Relaxed structures from a DFT study of gaseous GeH3(SiMe3); name: (trimethylsilyl)germane

They can include metastable forms and fragments. An ion may have rearranged or come apart. Learned potentials proposed many of the starting structures.

The neutral form of GeH3(SiMe3) (3 C, 1 Ge, 12 H and 1 Si atoms, singlet), relaxed in ωB97X-D3(BJ):
17
pbc="F F F"
Ge 1.275 -0.411 -1.757
H 0.658 0.142 -3.057
H 2.672 0.227 -1.616
H 1.492 -1.922 -1.971
C -1.764 -0.778 -0.132
Si -0.092 0.03 0.127
C -0.298 1.884 0.31
C 0.731 -0.677 1.656
H -1.665 -1.869 -0.251
H -2.423 -0.59 0.732
H -2.262 -0.383 -1.031
H -0.773 2.322 -0.582
H 0.674 2.381 0.455
H -0.932 2.119 1.181
H 0.116 -0.487 2.55
H 1.721 -0.222 1.822
H 0.871 -1.766 1.565

The cation of GeH3(SiMe3) (3 C, 1 Ge, 12 H and 1 Si atoms, charge +1, doublet), relaxed in ωB97X-D3(BJ):
17
pbc="F F F"
Ge 2.17 0.605 0.042
H 2.035 2.115 -0.126
H 2.695 -0.179 -1.157
H 2.567 0.097 1.425
C -0.205 -1.933 0.194
Si -0.399 -0.111 -0.008
C -1.002 0.846 1.448
C -0.85 0.514 -1.682
H -1.22 -2.374 0.191
H 0.269 -2.2 1.151
H 0.356 -2.389 -0.636
H -0.516 0.534 2.384
H -0.882 1.931 1.314
H -2.084 0.641 1.551
H -0.736 1.605 -1.766
H -0.279 0.02 -2.481
H -1.919 0.278 -1.843

The neutral form of GeH2(SiMe3) (3 C, 1 Ge, 11 H and 1 Si atoms, doublet), relaxed in ωB97X-D3(BJ):
16
pbc="F F F"
Ge 1.376 -1.854 0.516
H 1.858 -2.666 -0.707
H 0.77 -2.852 1.529
C -0.322 0.92 1.638
Si 0.048 0.04 0.027
C 1.025 1.151 -1.121
C -1.555 -0.477 -0.799
H -0.949 1.809 1.456
H -0.864 0.261 2.335
H 0.604 1.25 2.133
H 0.438 2.047 -1.383
H 1.964 1.483 -0.65
H 1.281 0.629 -2.057
H -1.364 -1.009 -1.744
H -2.143 -1.142 -0.147
H -2.17 0.41 -1.025

The cation of GeH2(SiMe3) (3 C, 1 Ge, 11 H and 1 Si atoms, charge +1, singlet), relaxed in ωB97X-D3(BJ):
16
pbc="F F F"
Ge 1.042 -1.67 1.082
H 2.517 -1.689 1.516
H 0.362 -2.923 1.657
C -0.59 1.173 1.312
Si -0.073 0.115 -0.13
C 1.23 0.869 -1.209
C -1.474 -0.706 -1.02
H -1.127 2.046 0.902
H -1.282 0.657 1.994
H 0.266 1.559 1.886
H 0.788 1.736 -1.73
H 2.09 1.235 -0.627
H 1.591 0.171 -1.979
H -1.125 -1.411 -1.79
H -2.151 -1.236 -0.333
H -2.064 0.074 -1.531

The anion of GeH2(SiMe3) (3 C, 1 Ge, 11 H and 1 Si atoms, charge -1, singlet), relaxed in ωB97X-D3(BJ):
16
pbc="F F F"
Ge 2.482 -0.717 -0.311
H 2.127 -1.399 -1.721
H 2.226 -2.052 0.543
C -0.202 1.499 -1.125
Si 0.23 0.021 -0.005
C -0.084 0.648 1.766
C -1.167 -1.234 -0.316
H -1.232 1.86 -0.951
H 0.494 2.336 -0.945
H -0.111 1.216 -2.187
H -1.116 1.024 1.892
H 0.079 -0.162 2.496
H 0.615 1.464 2.016
H -1.052 -2.105 0.35
H -2.168 -0.793 -0.147
H -1.121 -1.605 -1.354
